Relaxed structures from a DFT study of Ag on Ga's site in Ga2O3 (C2/m)

They can include metastable forms and reference structures, such as a clean host or a free molecule. Learned potentials proposed many of the starting structures, and made any amorphous part.

A periodic cell (AgGa67O102, charge +1, net moment 1 μB), relaxed in HSE06:
170
Lattice="-3.3664 -4.563 -11.2802 -1.3865 -12.168 5.6401 -10.8923 6.084 -5.6401" pbc="T T T"
Ga -13.562 1.518 -15.261
O -13.101 -4.564 -13.486
O -13.107 -1.52 -13.484
O -13.117 1.521 -13.484
Ga -10.207 -3.041 -12.943
Ga -10.203 -0.003 -12.934
O -9.214 -1.525 -12.652
O -9.219 -4.562 -12.643
Ga -13.44 -6.08 -12.323
Ga -13.443 -3.041 -12.33
Ga -13.442 0 -12.328
O -5.412 -4.564 -11.652
O -11.546 -6.081 -11.638
O -11.549 -3.043 -11.643
O -11.554 0.003 -11.645
O -13.601 -7.606 -10.916
O -7.469 -6.081 -10.921
O -13.601 -4.565 -10.919
O -7.46 -3.04 -10.943
O -13.608 -1.518 -10.921
Ga -5.57 -3.041 -10.252
Ga -11.706 -10.646 -10.221
Ga -11.709 -7.607 -10.236
Ga -5.572 -6.09 -10.248
Ga -11.718 -4.555 -10.24
Ga -11.722 -1.505 -10.245
Ga -11.717 1.525 -10.232
O -9.789 -7.596 -9.892
O -3.664 -6.083 -9.905
O -9.795 -4.544 -9.879
O -9.809 -1.497 -9.923
O -9.805 1.527 -9.909
Ga -8.817 -3.011 -9.681
Ga -8.802 -9.123 -9.611
Ga -8.815 -6.069 -9.644
Ga -8.807 0.015 -9.632
O -12.05 -12.164 -9.066
O -12.04 -9.121 -9.07
O -5.924 -7.6 -9.071
O -12.044 -6.081 -9.082
O -5.931 -4.565 -9.097
O -12.057 -3.031 -9.087
O -5.904 -1.527 -9.082
O -12.059 0.006 -9.074
O -12.065 3.042 -9.072
O -8.339 -12.173 -7.851
O -8.253 -2.882 -7.924
O -8.34 0.048 -7.857
O -8.348 -9.129 -7.833
O -8.345 -6.11 -7.832
Ga -5.421 -4.564 -7.352
Ga -5.449 -10.65 -7.299
Ga -11.588 -9.136 -7.293
Ga -5.457 -7.612 -7.296
Ga -11.61 -6.113 -7.31
Ga -11.615 -2.998 -7.319
Ga -5.459 -1.523 -7.305
Ga -11.594 0.019 -7.303
Ga -11.595 3.051 -7.299
O -10.622 -4.552 -7.073
O -4.457 -12.17 -7.019
O -10.597 -10.653 -7.006
O -4.463 -9.128 -7.013
O -10.599 -7.609 -7
O -4.473 -6.085 -7.008
O -4.472 -3.044 -7.006
O -10.592 -1.506 -7.024
O -10.602 1.534 -7.009
O -10.602 4.568 -7.007
Ga -8.683 -13.693 -6.703
Ga -8.683 -10.667 -6.684
Ga -2.547 -3.043 -6.688
Ga -8.683 -1.435 -6.697
Ga -8.688 1.556 -6.684
Ga -8.697 -7.663 -6.625
Ag -8.691 -4.55 -6.634
O -6.793 -13.693 -6.011
O -6.792 -10.655 -6.002
O -12.938 -9.128 -6.004
O -6.792 -7.616 -5.988
O -12.932 -6.083 -6.009
O -6.799 -4.56 -6.031
O -6.798 -1.517 -5.993
O -6.798 1.525 -5.999
O -8.846 -12.174 -5.281
O -8.847 -9.153 -5.259
O -2.714 -4.562 -5.279
O -8.85 -3.021 -5.29
O -2.709 -1.519 -5.28
O -8.852 0.005 -5.279
O -8.852 3.048 -5.27
O -8.834 -6.224 -5.181
Ga -6.954 -12.176 -4.596
Ga -6.945 -9.154 -4.581
Ga -13.107 -7.613 -4.591
Ga -6.926 -3.01 -4.561
Ga -6.953 0.017 -4.595
Ga -6.958 3.05 -4.583
Ga -6.951 -6.142 -4.531
O -5.046 -15.215 -4.273
O -5.04 -12.174 -4.274
O -5.035 -9.134 -4.269
O -11.199 -7.621 -4.262
O -5.045 -6.086 -4.273
O -11.161 -4.579 -4.314
O -5.035 -3.045 -4.277
O -11.174 -1.522 -4.287
O -5.044 -0.001 -4.265
O -11.187 1.523 -4.27
Ga -4.058 -13.695 -3.981
Ga -4.051 -10.656 -3.98
Ga -10.199 -9.13 -3.968
Ga -4.053 -7.611 -3.979
Ga -4.046 -4.569 -3.977
Ga -10.229 -3.049 -3.958
Ga -4.048 -1.517 -3.984
Ga -10.198 0.005 -3.977
Ga -10.201 3.043 -3.977
Ga -10.223 -6.11 -3.936
O -7.287 -4.562 -3.455
O -7.29 -10.663 -3.431
O -7.275 -7.646 -3.401
O -7.31 -1.513 -3.433
O -7.301 1.524 -3.435
O -3.597 -13.692 -2.206
O -3.592 -10.653 -2.206
O -9.731 -9.106 -2.199
O -3.598 -7.609 -2.204
O -9.732 -6.078 -2.182
O -3.602 -4.567 -2.202
O -9.728 -3.044 -2.205
O -3.602 -1.526 -2.208
O -3.589 1.518 -2.219
Ga -6.839 -10.655 -1.655
Ga -6.841 -4.566 -1.662
Ga -6.84 -1.518 -1.655
Ga -6.829 -7.62 -1.625
O -5.853 -12.176 -1.366
O -5.844 -9.141 -1.355
O -5.852 -6.085 -1.376
O -11.982 -4.561 -1.381
O -5.856 -3.042 -1.379
Ga -3.939 -12.17 -1.051
Ga -3.931 0.001 -1.065
Ga -3.934 -9.132 -1.049
Ga -10.075 -7.597 -1.027
Ga -3.935 -6.087 -1.045
Ga -10.074 -4.559 -1.026
Ga -3.939 -3.047 -1.048
O -2.036 -9.127 -0.371
O -2.043 -6.084 -0.364
O -8.178 -4.557 -0.359
O -2.049 -3.039 -0.362
O -8.182 -7.603 -0.346
O -4.091 -10.65 0.36
O -4.093 -7.608 0.362
O -10.232 -6.08 0.374
O -4.098 -4.562 0.366
Ga -2.207 -10.652 1.039
Ga -2.208 -7.6 1.044
Ga -2.21 -4.561 1.05
O -6.43 -9.123 1.373
O -6.424 -6.079 1.374
Ga -5.441 -10.644 1.649
Ga -5.44 -7.603 1.658
O -2.53 -12.167 2.2
O -2.516 -9.13 2.195
O -2.54 -6.086 2.205
Ga -2.084 -12.165 3.979
Ga -2.082 -9.126 3.977

A periodic cell (AgGa67O102, net moment 2 μB), relaxed in HSE06:
170
Lattice="-3.3664 -4.563 -11.2802 -1.3865 -12.168 5.6401 -10.8923 6.084 -5.6401" pbc="T T T"
Ga -13.559 1.518 -15.258
O -13.098 -4.567 -13.49
O -13.108 -1.522 -13.486
O -13.096 1.522 -13.484
Ga -10.205 -3.049 -12.941
Ga -10.205 -0.01 -12.942
O -9.214 -4.567 -12.654
O -9.218 -1.53 -12.649
Ga -13.44 -6.087 -12.332
Ga -13.44 -3.046 -12.332
Ga -13.437 0.001 -12.327
O -11.548 -6.09 -11.651
O -5.408 -4.564 -11.644
O -11.553 -3.042 -11.65
O -11.551 -0.005 -11.645
O -13.602 -7.609 -10.923
O -7.462 -6.083 -10.924
O -13.605 -4.561 -10.927
O -7.463 -3.048 -10.913
O -13.605 -1.521 -10.92
Ga -11.72 -10.659 -10.244
Ga -11.716 -7.606 -10.234
Ga -5.571 -6.083 -10.232
Ga -11.719 -4.553 -10.249
Ga -5.564 -3.042 -10.235
Ga -11.716 -1.517 -10.236
Ga -11.719 1.52 -10.233
O -9.796 -7.606 -9.88
O -3.656 -6.086 -9.911
O -9.809 -4.552 -9.928
O -9.803 -1.52 -9.911
O -9.808 1.513 -9.908
Ga -8.817 -9.142 -9.642
Ga -8.817 -6.07 -9.645
Ga -8.813 -3.039 -9.62
Ga -8.811 -0.003 -9.62
O -12.056 -12.176 -9.076
O -12.078 -9.144 -9.101
O -5.909 -7.605 -9.074
O -12.079 -6.068 -9.103
O -5.894 -4.559 -9.079
O -12.058 -3.036 -9.079
O -5.902 -1.524 -9.075
O -12.059 0.002 -9.076
O -12.04 3.047 -9.076
O -8.274 -9.261 -7.898
O -8.275 -5.951 -7.9
O -8.355 -12.197 -7.842
O -8.355 -3.014 -7.846
O -8.352 0.011 -7.846
Ga -5.45 -13.691 -7.299
Ga -5.455 -10.653 -7.3
Ga -11.642 -9.155 -7.323
Ga -5.422 -7.605 -7.309
Ga -11.643 -6.055 -7.324
Ga -5.455 -4.56 -7.301
Ga -11.596 -3.033 -7.304
Ga -5.451 -1.52 -7.299
Ga -11.597 0.005 -7.302
Ga -11.594 3.043 -7.298
O -10.727 -7.605 -7.084
O -4.46 -12.172 -7.015
O -10.612 -10.65 -7.018
O -4.457 -9.136 -7.017
O -4.455 -6.075 -7.016
O -10.614 -4.56 -7.022
O -4.462 -3.04 -7.011
O -10.607 -1.514 -7.014
O -10.606 1.523 -7.011
O -10.603 4.562 -7.016
Ga -8.688 -13.709 -6.679
Ga -8.691 -10.693 -6.671
Ag -8.692 -7.606 -6.656
Ga -8.693 -4.518 -6.674
Ga -2.556 -3.043 -6.682
Ga -8.692 -1.502 -6.685
Ga -8.692 1.524 -6.682
O -6.792 -13.699 -6
O -6.78 -10.672 -5.99
O -12.951 -9.139 -5.996
O -12.951 -6.07 -5.996
O -6.782 -4.54 -5.994
O -6.795 -1.511 -6.004
O -6.797 1.522 -6
O -6.696 -7.606 -5.943
O -8.849 -12.189 -5.272
O -2.713 -4.564 -5.275
O -8.851 -3.022 -5.277
O -2.708 -1.519 -5.273
O -8.852 0.005 -5.277
O -8.851 3.039 -5.275
O -8.831 -9.244 -5.224
O -8.832 -5.966 -5.226
Ga -6.944 -12.176 -4.591
Ga -6.936 -9.145 -4.569
Ga -13.092 -7.604 -4.599
Ga -6.939 -6.067 -4.571
Ga -6.948 -3.035 -4.597
Ga -6.957 0.001 -4.594
Ga -6.961 3.037 -4.592
O -5.035 -15.212 -4.269
O -5.03 -12.176 -4.263
O -5.028 -9.134 -4.252
O -11.161 -7.605 -4.299
O -5.032 -6.08 -4.254
O -11.193 -4.553 -4.27
O -5.036 -3.035 -4.265
O -11.184 -1.52 -4.274
O -5.044 0.002 -4.266
O -11.185 1.522 -4.271
Ga -4.044 -13.695 -3.976
Ga -4.041 -10.656 -3.975
Ga -10.208 -9.139 -3.967
Ga -4.048 -7.606 -3.977
Ga -10.208 -6.07 -3.968
Ga -4.05 -4.556 -3.976
Ga -10.197 -3.038 -3.982
Ga -4.05 -1.515 -3.978
Ga -10.199 0.001 -3.982
Ga -10.195 3.041 -3.981
O -7.274 -10.663 -3.42
O -7.303 -7.606 -3.432
O -7.275 -4.546 -3.425
O -7.293 -1.52 -3.438
O -7.299 1.517 -3.435
O -3.588 -13.691 -2.199
O -3.592 -10.65 -2.197
O -9.743 -9.125 -2.198
O -3.595 -7.605 -2.201
O -9.741 -6.084 -2.2
O -3.591 -4.56 -2.203
O -9.736 -3.045 -2.209
O -3.589 -1.522 -2.205
O -3.594 1.511 -2.203
Ga -6.84 -7.604 -1.657
Ga -6.831 -4.558 -1.651
Ga -6.837 -1.523 -1.665
Ga -6.831 -10.649 -1.645
O -5.846 -12.172 -1.36
O -5.849 -9.123 -1.366
O -5.848 -6.084 -1.372
O -11.988 -4.565 -1.372
O -5.845 -3.037 -1.355
Ga -3.94 -12.169 -1.039
Ga -3.936 -9.124 -1.043
Ga -10.079 -7.604 -1.042
Ga -3.933 -6.084 -1.047
Ga -10.074 -4.561 -1.045
Ga -3.929 -3.041 -1.048
Ga -3.932 -0.006 -1.046
O -2.046 -9.121 -0.364
O -8.187 -7.609 -0.365
O -2.046 -6.082 -0.364
O -8.181 -4.562 -0.366
O -2.043 -3.041 -0.36
O -4.103 -10.641 0.369
O -4.099 -7.603 0.368
O -10.242 -6.093 0.358
O -4.097 -4.562 0.356
Ga -2.214 -10.643 1.049
Ga -2.207 -7.606 1.046
Ga -2.208 -4.565 1.048
O -6.435 -9.129 1.372
O -6.442 -6.097 1.356
Ga -5.445 -10.645 1.665
Ga -5.445 -7.61 1.663
O -2.532 -12.172 2.204
O -2.547 -9.125 2.207
O -2.532 -6.089 2.202
Ga -2.085 -12.168 3.982

A periodic cell (AgGa67O102, charge -1, net moment 1 μB), relaxed in HSE06:
170
Lattice="-3.3664 -4.563 -11.2802 -1.3865 -12.168 5.6401 -10.8923 6.084 -5.6401" pbc="T T T"
Ga -13.563 1.514 -15.261
O -13.096 -4.567 -13.499
O -13.1 -1.525 -13.492
O -13.113 1.518 -13.486
Ga -10.198 -3.043 -12.947
Ga -10.211 -0.01 -12.937
O -9.209 -1.523 -12.667
O -9.208 -4.556 -12.633
Ga -13.429 -6.082 -12.334
Ga -13.435 -3.048 -12.336
Ga -13.455 -0.004 -12.332
O -11.546 -3.047 -11.659
O -11.567 0.005 -11.656
O -11.538 -6.081 -11.65
O -5.406 -4.563 -11.642
O -13.602 -7.616 -10.926
O -7.463 -6.082 -10.922
O -13.585 -4.567 -10.932
O -7.451 -3.036 -10.944
O -13.611 -1.516 -10.929
Ga -11.725 -1.504 -10.253
Ga -11.712 -10.651 -10.228
Ga -11.715 -7.617 -10.245
Ga -5.577 -6.087 -10.227
Ga -11.692 -4.559 -10.233
Ga -5.568 -3.039 -10.232
Ga -11.726 1.527 -10.238
O -9.826 -1.49 -9.967
O -9.81 -7.614 -9.935
O -3.658 -6.088 -9.915
O -9.773 -4.544 -9.868
O -9.815 1.525 -9.912
Ga -8.81 -9.12 -9.599
Ga -8.808 -6.097 -9.617
Ga -8.795 -2.988 -9.635
Ga -8.815 0.005 -9.616
O -12.052 -12.172 -9.073
O -12.057 -9.134 -9.074
O -5.88 -7.617 -9.082
O -12.074 -6.1 -9.107
O -5.901 -4.563 -9.076
O -12.085 -3.02 -9.111
O -5.822 -1.5 -9.104
O -12.072 0.012 -9.08
O -12.082 3.042 -9.075
O -8.135 -2.709 -7.999
O -8.253 -6.282 -7.904
O -8.345 -12.174 -7.837
O -8.364 -9.165 -7.825
O -8.355 0.086 -7.849
Ga -5.443 -10.651 -7.3
Ga -11.599 -9.138 -7.297
Ga -5.46 -7.616 -7.298
Ga -11.641 -6.11 -7.323
Ga -5.456 -4.566 -7.294
Ga -11.637 -3.011 -7.332
Ga -5.469 -1.522 -7.312
Ga -11.593 0.014 -7.309
Ga -11.606 3.052 -7.306
O -10.744 -4.561 -7.094
O -4.451 -12.17 -7.021
O -10.614 -10.659 -7.005
O -4.451 -9.133 -7.023
O -10.626 -7.613 -7.01
O -4.466 -6.094 -7.024
O -4.468 -3.038 -7.02
O -10.611 -1.511 -7.039
O -10.615 1.539 -7.013
O -10.612 4.566 -7.007
Ga -8.678 -13.694 -6.685
Ga -8.693 -10.667 -6.664
Ag -8.696 -4.552 -6.718
Ga -2.563 -3.045 -6.687
Ga -8.668 -1.472 -6.712
Ga -8.693 1.556 -6.681
Ga -8.693 -7.638 -6.644
O -6.783 -13.686 -6.018
O -6.779 -10.669 -6
O -12.952 -9.136 -6.006
O -6.761 -7.664 -5.98
O -12.956 -6.103 -5.995
O -6.761 -1.467 -5.982
O -6.785 1.549 -6.001
O -6.704 -4.576 -5.925
O -8.846 -12.181 -5.268
O -8.846 -9.193 -5.259
O -2.727 -4.562 -5.28
O -2.723 -1.524 -5.275
O -8.845 0.041 -5.285
O -8.852 3.054 -5.275
O -8.825 -2.878 -5.231
O -8.816 -6.364 -5.126
Ga -6.928 -12.161 -4.607
Ga -6.933 -9.136 -4.585
Ga -13.116 -7.609 -4.592
Ga -6.972 -6.111 -4.566
Ga -6.963 -3.034 -4.589
Ga -6.946 0.006 -4.602
Ga -6.949 3.044 -4.594
O -5.033 -15.217 -4.284
O -5.007 -12.164 -4.283
O -5.009 -9.144 -4.265
O -11.222 -7.627 -4.25
O -11.149 -4.573 -4.297
O -11.192 -1.516 -4.272
O -5.031 0.018 -4.26
O -11.18 1.515 -4.278
O -5.041 -6.092 -4.246
O -5.045 -3.036 -4.25
Ga -4.051 -13.696 -3.981
Ga -4.017 -10.654 -3.977
Ga -10.2 -9.13 -3.981
Ga -4.051 -7.609 -3.974
Ga -10.201 -6.121 -3.964
Ga -4.067 -4.563 -3.977
Ga -10.186 -3.033 -3.989
Ga -4.064 -1.514 -3.975
Ga -10.187 -0.005 -3.995
Ga -10.201 3.037 -3.983
O -7.264 -10.654 -3.432
O -7.217 -7.648 -3.393
O -7.319 -4.564 -3.422
O -7.265 -1.5 -3.423
O -7.289 1.525 -3.439
O -3.594 -13.694 -2.205
O -3.575 -10.653 -2.197
O -9.741 -9.099 -2.205
O -3.596 -7.606 -2.195
O -9.754 -6.083 -2.186
O -3.602 -4.56 -2.199
O -9.741 -3.042 -2.207
O -3.596 -1.515 -2.203
O -3.58 1.522 -2.21
Ga -6.829 -10.651 -1.656
Ga -6.839 -4.563 -1.657
Ga -6.822 -1.516 -1.655
Ga -6.811 -7.616 -1.625
O -5.845 -12.172 -1.37
O -11.986 -4.564 -1.379
O -5.846 -3.044 -1.37
O -5.831 -9.141 -1.338
O -5.846 -6.078 -1.348
Ga -3.944 -12.173 -1.042
Ga -3.928 -9.13 -1.037
Ga -10.079 -7.596 -1.037
Ga -3.934 -6.079 -1.039
Ga -10.076 -4.559 -1.047
Ga -3.936 -3.038 -1.041
Ga -3.926 0.006 -1.044
O -2.054 -9.107 -0.358
O -8.176 -7.603 -0.352
O -2.045 -6.076 -0.366
O -8.186 -4.568 -0.364
O -2.05 -3.039 -0.365
O -4.085 -10.645 0.366
O -4.098 -7.595 0.375
O -10.235 -6.09 0.371
O -4.099 -4.559 0.378
Ga -2.184 -10.651 1.037
Ga -2.206 -7.603 1.047
Ga -2.204 -4.567 1.045
O -6.422 -9.117 1.38
O -6.433 -6.08 1.38
Ga -5.427 -10.635 1.66
Ga -5.439 -7.594 1.672
O -2.54 -12.161 2.205
O -2.527 -9.133 2.198
O -2.543 -6.086 2.207
Ga -2.087 -12.164 3.98
Ga -2.076 -9.125 3.973

A periodic cell (AgGa67O102, charge +1, net moment 1 μB), relaxed in DD-r2SCAN (26.5% exact exchange):
170
Lattice="-3.3153 -4.5262 -11.2031 -1.3831 -12.0698 5.6015 -10.7797 6.0349 -5.6015" pbc="T T T"
Ga -13.402 1.507 -15.157
O -12.946 -4.526 -13.394
O -12.951 -1.507 -13.392
O -12.962 1.509 -13.392
Ga -10.094 -3.015 -12.855
Ga -10.089 -0.002 -12.846
O -9.108 -4.524 -12.559
O -9.103 -1.512 -12.568
Ga -13.291 -6.031 -12.239
Ga -13.294 -3.016 -12.244
Ga -13.293 0 -12.243
O -11.414 -6.031 -11.555
O -5.338 -4.527 -11.569
O -11.417 -3.017 -11.56
O -11.422 0.003 -11.562
O -7.382 -6.032 -10.851
O -7.373 -3.016 -10.872
O -13.456 -7.544 -10.846
O -13.457 -4.528 -10.849
O -13.464 -1.505 -10.85
Ga -11.58 -10.559 -10.153
Ga -11.582 -7.546 -10.168
Ga -5.505 -6.04 -10.179
Ga -11.593 -4.519 -10.171
Ga -5.501 -3.016 -10.182
Ga -11.597 -1.493 -10.176
Ga -11.591 1.513 -10.163
O -9.702 -1.485 -9.85
O -9.683 -7.535 -9.823
O -3.615 -6.033 -9.835
O -9.688 -4.509 -9.808
O -9.698 1.514 -9.838
Ga -8.711 -6.022 -9.579
Ga -8.715 -2.989 -9.62
Ga -8.702 0.015 -9.565
Ga -8.698 -9.05 -9.545
O -11.929 -12.065 -9.004
O -11.92 -9.047 -9.008
O -5.862 -7.538 -9.009
O -11.924 -6.032 -9.02
O -5.869 -4.527 -9.034
O -11.937 -3.006 -9.026
O -5.842 -1.515 -9.02
O -11.938 0.006 -9.012
O -11.944 3.017 -9.009
O -8.153 -2.857 -7.872
O -8.239 -12.073 -7.797
O -8.249 -9.053 -7.78
O -8.247 -6.059 -7.781
O -8.241 0.046 -7.802
Ga -5.389 -13.578 -7.254
Ga -5.39 -10.564 -7.25
Ga -11.495 -6.063 -7.262
Ga -5.36 -4.527 -7.302
Ga -11.501 -2.973 -7.271
Ga -5.4 -1.509 -7.256
Ga -11.477 0.019 -7.253
Ga -11.478 3.027 -7.25
Ga -11.471 -9.061 -7.245
Ga -5.399 -7.55 -7.247
O -4.401 -12.071 -6.974
O -10.483 -10.566 -6.961
O -4.407 -9.054 -6.969
O -10.485 -7.546 -6.955
O -4.416 -6.037 -6.963
O -10.51 -4.513 -7.032
O -4.414 -3.018 -6.961
O -10.478 -1.494 -6.98
O -10.487 1.521 -6.964
O -10.488 4.532 -6.961
Ga -8.587 -13.581 -6.657
Ga -8.588 -10.579 -6.638
Ga -8.602 -7.599 -6.579
Ag -8.597 -4.51 -6.595
Ga -2.509 -3.017 -6.642
Ga -8.59 -1.42 -6.643
Ga -8.593 1.544 -6.637
O -6.716 -13.582 -5.966
O -6.715 -10.569 -5.957
O -12.803 -9.054 -5.96
O -12.797 -6.033 -5.964
O -6.723 -4.521 -5.99
O -6.721 1.513 -5.954
O -6.715 -7.554 -5.944
O -6.722 -1.504 -5.949
O -8.761 -2.992 -5.261
O -8.756 -12.077 -5.248
O -8.757 -9.081 -5.227
O -2.682 -4.525 -5.247
O -2.677 -1.506 -5.248
O -8.762 0.008 -5.244
O -8.762 3.025 -5.238
O -8.744 -6.177 -5.15
Ga -6.882 -12.078 -4.565
Ga -6.874 -9.08 -4.55
Ga -12.976 -7.551 -4.56
Ga -6.881 0.019 -4.563
Ga -6.886 3.026 -4.552
Ga -6.884 -6.093 -4.502
Ga -6.856 -2.985 -4.532
O -11.049 -4.541 -4.284
O -11.063 -1.508 -4.256
O -4.994 -15.092 -4.24
O -4.987 -12.076 -4.242
O -4.983 -9.06 -4.238
O -11.089 -7.56 -4.23
O -4.995 -6.035 -4.243
O -4.983 -3.021 -4.246
O -4.992 0 -4.234
O -11.077 1.512 -4.238
Ga -4.007 -13.584 -3.953
Ga -4.002 -10.569 -3.953
Ga -4.006 -7.549 -3.953
Ga -3.997 -4.532 -3.95
Ga -3.998 -1.505 -3.957
Ga -10.091 -9.057 -3.941
Ga -10.114 -6.061 -3.911
Ga -10.118 -3.023 -3.932
Ga -10.092 0.007 -3.948
Ga -10.093 3.02 -3.949
O -7.223 -10.578 -3.406
O -7.206 -7.586 -3.377
O -7.223 -4.524 -3.433
O -7.243 -1.5 -3.41
O -7.234 1.513 -3.411
O -3.55 -13.581 -2.192
O -3.545 -10.566 -2.192
O -9.628 -9.032 -2.184
O -3.553 -7.546 -2.19
O -9.628 -6.029 -2.169
O -3.557 -4.529 -2.189
O -9.624 -3.019 -2.192
O -3.556 -1.514 -2.194
O -3.543 1.507 -2.204
Ga -6.78 -4.528 -1.653
Ga -6.777 -10.568 -1.644
Ga -6.766 -7.558 -1.614
Ga -6.778 -1.504 -1.645
O -5.793 -12.077 -1.359
O -5.793 -6.035 -1.37
O -11.864 -4.524 -1.375
O -5.796 -3.017 -1.374
O -5.784 -9.068 -1.347
Ga -3.89 0.001 -1.058
Ga -3.898 -12.071 -1.043
Ga -3.894 -9.058 -1.041
Ga -9.977 -7.535 -1.021
Ga -3.896 -6.038 -1.037
Ga -9.975 -4.522 -1.021
Ga -3.899 -3.022 -1.042
O -2.014 -9.053 -0.364
O -2.021 -6.035 -0.359
O -8.098 -4.52 -0.354
O -2.027 -3.014 -0.357
O -8.101 -7.541 -0.34
O -4.055 -10.563 0.354
O -4.059 -7.546 0.356
O -10.139 -6.03 0.367
O -4.064 -4.525 0.359
Ga -2.188 -10.566 1.032
Ga -2.19 -7.538 1.036
Ga -2.193 -4.524 1.041
O -6.374 -9.049 1.367
O -6.369 -6.03 1.367
Ga -5.388 -10.558 1.638
Ga -5.387 -7.542 1.647
O -2.518 -12.068 2.185
O -2.504 -9.056 2.18
O -2.528 -6.035 2.19
Ga -2.075 -12.066 3.951

A periodic cell (AgGa67O102, net moment 2 μB), relaxed in DD-r2SCAN (26.5% exact exchange):
170
Lattice="-3.3153 -4.5262 -11.2031 -1.3831 -12.0698 5.6015 -10.7797 6.0349 -5.6015" pbc="T T T"
Ga -13.4 1.506 -15.153
O -12.943 -4.529 -13.398
O -12.953 -1.509 -13.394
O -12.942 1.51 -13.392
Ga -10.092 -3.023 -12.853
Ga -10.092 -0.01 -12.853
O -9.103 -4.529 -12.57
O -9.107 -1.517 -12.565
Ga -13.29 -6.037 -12.247
Ga -13.291 -3.021 -12.247
Ga -13.288 0.001 -12.242
O -11.416 -6.04 -11.566
O -5.335 -4.527 -11.56
O -11.422 -3.017 -11.566
O -11.42 -0.004 -11.562
O -13.458 -7.547 -10.852
O -7.375 -6.034 -10.852
O -13.461 -4.524 -10.856
O -7.377 -3.023 -10.841
O -13.46 -1.508 -10.849
Ga -11.594 -10.573 -10.175
Ga -11.59 -7.544 -10.163
Ga -5.503 -6.033 -10.162
Ga -11.593 -4.516 -10.179
Ga -5.496 -3.018 -10.165
Ga -11.589 -1.505 -10.166
Ga -11.592 1.508 -10.163
O -9.702 -4.515 -9.856
O -9.69 -7.545 -9.81
O -3.607 -6.036 -9.84
O -9.695 -1.508 -9.84
O -9.7 1.5 -9.837
Ga -8.714 -9.067 -9.576
Ga -8.714 -6.021 -9.579
Ga -8.708 -3.014 -9.553
Ga -8.707 -0.003 -9.553
O -11.934 -12.077 -9.013
O -11.958 -9.07 -9.038
O -5.848 -7.543 -9.011
O -11.959 -6.018 -9.04
O -5.831 -4.521 -9.016
O -11.937 -3.012 -9.017
O -5.839 -1.511 -9.012
O -11.938 0.001 -9.013
O -11.919 3.023 -9.013
O -8.255 -12.098 -7.788
O -8.177 -9.185 -7.844
O -8.179 -5.903 -7.846
O -8.255 -2.989 -7.792
O -8.251 0.011 -7.792
Ga -5.396 -10.567 -7.251
Ga -11.526 -9.082 -7.274
Ga -5.363 -7.544 -7.259
Ga -11.527 -6.005 -7.275
Ga -5.396 -4.523 -7.251
Ga -11.479 -3.008 -7.254
Ga -11.48 0.005 -7.252
Ga -5.391 -13.58 -7.25
Ga -5.393 -1.508 -7.249
Ga -11.477 3.019 -7.248
O -4.404 -12.073 -6.969
O -10.498 -10.563 -6.973
O -4.401 -9.062 -6.972
O -10.614 -7.543 -7.039
O -4.399 -6.026 -6.97
O -10.5 -4.523 -6.976
O -4.406 -3.015 -6.965
O -10.493 -1.501 -6.968
O -10.492 1.511 -6.966
O -10.489 4.525 -6.971
Ga -8.593 -13.597 -6.633
Ga -8.596 -10.606 -6.624
Ag -8.598 -7.544 -6.613
Ga -8.598 -4.481 -6.627
Ga -2.519 -3.018 -6.635
Ga -8.596 -1.49 -6.638
Ga -8.597 1.512 -6.635
O -6.715 -13.588 -5.955
O -12.816 -9.065 -5.951
O -12.816 -6.021 -5.951
O -6.719 -1.499 -5.959
O -6.72 1.51 -5.955
O -6.704 -10.585 -5.946
O -6.621 -7.544 -5.9
O -6.706 -4.503 -5.949
O -8.759 -12.091 -5.239
O -8.742 -9.168 -5.193
O -8.743 -5.919 -5.195
O -2.682 -4.527 -5.243
O -8.761 -2.996 -5.244
O -2.677 -1.507 -5.241
O -8.762 0.006 -5.244
O -8.762 3.015 -5.243
Ga -6.873 -12.077 -4.559
Ga -12.962 -7.543 -4.569
Ga -6.877 -3.01 -4.565
Ga -6.886 0.002 -4.563
Ga -6.889 3.014 -4.561
Ga -6.865 -9.071 -4.539
Ga -6.868 -6.018 -4.541
O -11.05 -7.543 -4.268
O -4.983 -15.089 -4.236
O -4.978 -12.077 -4.231
O -4.976 -9.06 -4.22
O -4.98 -6.031 -4.221
O -11.083 -4.516 -4.237
O -4.984 -3.01 -4.232
O -11.074 -1.507 -4.242
O -4.991 0.002 -4.234
O -11.075 1.51 -4.239
Ga -10.089 -3.013 -3.954
Ga -4.001 -1.502 -3.95
Ga -10.091 0.001 -3.954
Ga -10.088 3.017 -3.954
Ga -3.994 -13.584 -3.947
Ga -3.992 -10.57 -3.947
Ga -10.1 -9.065 -3.94
Ga -3.999 -7.544 -3.95
Ga -10.101 -6.021 -3.94
Ga -4.001 -4.519 -3.948
O -7.208 -10.577 -3.396
O -7.237 -7.544 -3.409
O -7.209 -4.509 -3.4
O -7.227 -1.506 -3.413
O -7.232 1.506 -3.41
O -3.542 -13.58 -2.184
O -3.547 -10.564 -2.182
O -9.64 -9.051 -2.184
O -3.549 -7.543 -2.186
O -9.637 -6.034 -2.186
O -3.546 -4.523 -2.188
O -9.632 -3.02 -2.194
O -3.544 -1.509 -2.19
O -3.549 1.5 -2.188
Ga -6.775 -1.51 -1.653
Ga -6.769 -10.563 -1.634
Ga -6.778 -7.542 -1.647
Ga -6.769 -4.521 -1.64
O -5.787 -12.073 -1.353
O -5.79 -9.049 -1.36
O -5.789 -6.035 -1.365
O -11.871 -4.528 -1.366
O -5.786 -3.012 -1.348
Ga -3.9 -12.071 -1.03
Ga -3.896 -9.05 -1.036
Ga -9.981 -7.543 -1.035
Ga -3.893 -6.035 -1.04
Ga -9.976 -4.524 -1.037
Ga -3.889 -3.016 -1.04
Ga -3.892 -0.005 -1.038
O -2.024 -9.047 -0.357
O -8.107 -7.547 -0.36
O -2.024 -6.032 -0.358
O -8.101 -4.525 -0.359
O -2.021 -3.016 -0.353
O -4.068 -10.555 0.363
O -4.064 -7.541 0.361
O -10.149 -6.043 0.352
O -4.062 -4.525 0.351
Ga -2.196 -10.557 1.042
Ga -2.19 -7.545 1.038
Ga -2.191 -4.528 1.041
O -6.386 -6.047 1.35
O -6.379 -9.054 1.366
Ga -5.392 -10.559 1.654
Ga -5.391 -7.547 1.653
O -2.52 -12.074 2.19
O -2.535 -9.051 2.192
O -2.52 -6.04 2.187
Ga -2.078 -12.07 3.954
